Relaxed structures: RaPtBiO6

One point defect at a time was put into RaPtBiO6: O vacancy; O interstitial; Pt interstitial. The perfect cell has 27 atoms. Its lattice was held, and the atoms relaxed.

RaPtBiO6 (P312), relaxed in r2SCAN:
{"group": "P312", "cell": {"a": 5.456, "c": 5.954}, "sites": [["Bi", "1d", "1/3", "2/3", 0.5], ["O", "6l", 0.3865, 0.0232, 0.6892], ["Pt", "1f", "2/3", "1/3", 0.5], ["Ra", "1a", 0, 0, 0]]}

RaPtBiO6 (P312), relaxed in PBEsol:
{"group": "P312", "cell": {"a": 5.467, "c": 5.858}, "sites": [["Bi", "1d", "1/3", "2/3", 0.5], ["O", "6l", 0.3854, 0.0256, 0.6913], ["Pt", "1f", "2/3", "1/3", 0.5], ["Ra", "1a", 0, 0, 0]]}

RaPtBiO6 (P312), relaxed in r2SCAN+rVV10:
{"group": "P312", "cell": {"a": 5.441, "c": 5.904}, "sites": [["Bi", "1d", "1/3", "2/3", 0.5], ["O", "6l", 0.3861, 0.0224, 0.6909], ["Pt", "1f", "2/3", "1/3", 0.5], ["Ra", "1a", 0, 0, 0]]}

A neutral O vacancy in RaPtBiO6 (P312), 27-atom cell, relaxed in r2SCAN:
26
Lattice="5.4564 0 5.9536 -2.7282 4.7254 5.9536 -2.7282 -4.7254 5.9536" pbc="T T T"
O -1.123 1.609 4.034
O -0.94 -1.778 4.164
Ra -2.681 -4.609 5.975
Ra -0.084 -0.109 6.033
O 1.182 -2.192 7.541
O -1.628 -2.742 7.689
O 3.387 0.041 7.731
O 1.085 1.697 7.688
O -1.834 3.003 7.91
O -1.846 0.142 8.015
Bi 0.083 3.101 8.811
Pt -0.049 -2.944 8.858
Bi 2.777 -1.644 8.922
Bi -2.839 -1.528 8.946
Pt 2.718 1.522 8.857
Pt -2.653 1.618 9.056
O 1.928 0.047 9.925
O 1.845 2.947 9.975
O 1.529 -2.944 10.072
O -1.085 -2.108 10.18
O -3.316 0.124 10.194
O -1.052 1.945 10.195
Ra -0.052 0.049 11.91
O 0.903 -1.807 13.714
O -2.202 0.157 13.744
O 1.184 1.555 13.891

A neutral O vacancy in RaPtBiO6 (P312), 27-atom cell, relaxed in r2SCAN+rVV10:
26
Lattice="5.4408 0 5.9044 -2.7204 4.7119 5.9044 -2.7204 -4.7119 5.9044" pbc="T T T"
O -1.119 1.59 3.996
O -0.955 -1.776 4.146
Ra -2.672 -4.592 5.925
Ra -0.049 -0.107 5.973
O 1.18 -2.196 7.462
O -1.624 -2.721 7.609
O 3.361 0.033 7.642
O 1.075 1.712 7.611
O -1.838 3.007 7.854
O -1.807 0.146 7.97
Bi 0.082 3.111 8.745
Pt -0.053 -2.938 8.782
Bi 2.767 -1.645 8.84
Pt 2.706 1.516 8.773
Bi -2.831 -1.523 8.874
Pt -2.64 1.615 8.999
O 1.903 0.044 9.833
O 1.85 2.944 9.897
O 1.521 -2.938 9.995
O -1.094 -2.13 10.115
O -3.283 0.116 10.139
O -1.047 1.973 10.143
Ra -0.064 0.035 11.797
O 0.902 -1.799 13.588
O -2.205 0.162 13.606
O 1.186 1.53 13.78

A neutral O interstitial in RaPtBiO6 (P312), 27-atom cell, relaxed in r2SCAN:
{"group": "R32", "cell": {"a": 9.451, "c": 17.861}, "sites": [["Bi", "3a", 0, 0, 0], ["Bi", "6c", 0, 0, 0.3358], ["O", "3b", 0, 0, 0.5], ["O", "18f", 0.0798, 0.2168, 0.9355], ["O", "18f", 0.0838, 0.2199, 0.2716], ["O", "18f", 0.0962, 0.2302, 0.6086], ["Pt", "9d", 0, 0.3317, 0], ["Ra", "9e", 0, 0.6727, 0.5]]}

A neutral O interstitial in RaPtBiO6 (P312), 27-atom cell, relaxed in PBEsol:
{"group": "R32", "cell": {"a": 9.468, "c": 17.573}, "sites": [["Bi", "3a", 0, 0, 0], ["Bi", "6c", 0, 0, 0.3412], ["O", "3b", 0, 0, 0.5], ["O", "18f", 0.0831, 0.2195, 0.9353], ["O", "18f", 0.0842, 0.2195, 0.2726], ["O", "18f", 0.0967, 0.2347, 0.6058], ["Pt", "9d", 0, 0.3317, 0], ["Ra", "9e", 0, 0.6702, 0.5]]}

A neutral O interstitial in RaPtBiO6 (P312), 27-atom cell, relaxed in r2SCAN+rVV10:
{"group": "R32", "cell": {"a": 9.424, "c": 17.713}, "sites": [["Bi", "3a", 0, 0, 0], ["Bi", "6c", 0, 0, 0.3367], ["O", "3b", 0, 0, 0.5], ["O", "18f", 0.0799, 0.2167, 0.935], ["O", "18f", 0.0837, 0.2194, 0.2712], ["O", "18f", 0.0969, 0.2309, 0.6079], ["Pt", "9d", 0, 0.3317, 0], ["Ra", "9e", 0, 0.671, 0.5]]}

A neutral Pt interstitial in RaPtBiO6 (P312), 27-atom cell, relaxed in r2SCAN:
{"group": "R32", "cell": {"a": 9.451, "c": 17.861}, "sites": [["Bi", "3a", 0, 0, 0], ["Bi", "6c", 0, 0, 0.3256], ["O", "18f", 0.0734, 0.2011, 0.597], ["O", "18f", 0.0819, 0.2206, 0.937], ["O", "18f", 0.0881, 0.2206, 0.2686], ["Pt", "3b", 0, 0, 0.5], ["Pt", "9d", 0, 0.3361, 0], ["Ra", "9e", 0, 0.6456, 0.5]]}

A neutral Pt interstitial in RaPtBiO6 (P312), 27-atom cell, relaxed in PBEsol:
{"group": "R32", "cell": {"a": 9.468, "c": 17.573}, "sites": [["Bi", "3a", 0, 0, 0], ["Bi", "6c", 0, 0, 0.3248], ["O", "18f", 0.0755, 0.2031, 0.5969], ["O", "18f", 0.0826, 0.2226, 0.9362], ["O", "18f", 0.0895, 0.2235, 0.2676], ["Pt", "3b", 0, 0, 0.5], ["Pt", "9d", 0, 0.3365, 0], ["Ra", "9e", 0, 0.6489, 0.5]]}

A neutral Pt interstitial in RaPtBiO6 (P312), 27-atom cell, relaxed in r2SCAN+rVV10:
{"group": "R32", "cell": {"a": 9.424, "c": 17.713}, "sites": [["Bi", "3a", 0, 0, 0], ["Bi", "6c", 0, 0, 0.3251], ["O", "18f", 0.0742, 0.2011, 0.5967], ["O", "18f", 0.0813, 0.2197, 0.9365], ["O", "18f", 0.0885, 0.2212, 0.2678], ["Pt", "3b", 0, 0, 0.5], ["Pt", "9d", 0, 0.336, 0], ["Ra", "9e", 0, 0.6457, 0.5]]}
